Relaxed structures: MoS2 on HfSe3

In the stack, the two sheets are strained by up to about 3% to share a cell.

The stack (Hf10Mo12S24Se30), relaxed in r2SCAN+rVV10:
76
Lattice="9.3661 0 0 3.2675 10.9743 0 0 0 26.7358" pbc="T T F"
Se 1.199 0.036 7.014
Se 2.579 1.947 7.012
Se 7.472 2.231 7.014
Se 8.852 4.141 7.012
Se 4.379 4.425 7.013
Se 5.759 6.336 7.012
Se 10.652 6.62 7.013
Se 2.666 8.531 7.012
Se 7.559 8.815 7.014
Se 8.94 10.726 7.012
Hf 9.708 2.088 8.612
Hf 6.616 4.283 8.611
Hf 3.522 6.478 8.611
Hf 9.796 8.673 8.611
Hf 6.702 10.868 8.611
Se 5.026 2.088 9.596
Se 1.933 4.282 9.596
Se 8.207 6.477 9.594
Se 5.112 8.673 9.594
Se 11.387 10.867 9.595
Se 1.888 0.991 10.565
Se 8.161 3.186 10.565
Se 5.068 5.38 10.563
Se 11.342 7.575 10.564
Se 8.249 9.77 10.563
Hf 6.571 0.99 11.547
Hf 3.48 3.185 11.547
Hf 9.751 5.38 11.547
Hf 6.659 7.575 11.543
Hf 3.567 9.77 11.546
Se 4.34 1.128 13.144
Se 5.712 3.046 13.146
Se 2.626 5.241 13.14
Se 7.508 5.524 13.141
Se 8.89 7.435 13.139
Se 4.427 7.716 13.139
Se 5.81 9.626 13.137
Se 10.691 9.909 13.137
Se 8.806 0.845 13.152
Se 1.244 3.33 13.152
S 3.453 2.002 16.611
S 6.583 1.995 16.611
S 9.703 1.998 16.618
S 1.931 4.743 16.621
S 5.053 4.743 16.606
S 8.181 4.738 16.615
S 3.526 7.485 16.618
S 6.652 7.486 16.605
S 9.778 7.484 16.619
S 5.123 10.23 16.616
S 8.251 10.229 16.606
S 11.375 10.229 16.622
Mo 0.308 0.175 18.185
Mo 3.429 0.173 18.176
Mo 6.551 0.173 18.179
Mo 1.904 2.917 18.183
Mo 5.027 2.917 18.175
Mo 8.149 2.915 18.181
Mo 3.502 5.661 18.18
Mo 6.624 5.66 18.175
Mo 9.746 5.66 18.185
Mo 5.099 8.403 18.178
Mo 8.221 8.404 18.176
Mo 11.344 8.403 18.186
S 3.459 1.997 19.744
S 6.58 1.998 19.745
S 9.702 1.998 19.749
S 1.935 4.743 19.747
S 5.056 4.74 19.742
S 8.175 4.741 19.746
S 3.533 7.485 19.748
S 6.653 7.484 19.742
S 9.771 7.486 19.748
S 5.129 10.228 19.746
S 8.249 10.229 19.742
S 11.371 10.229 19.748
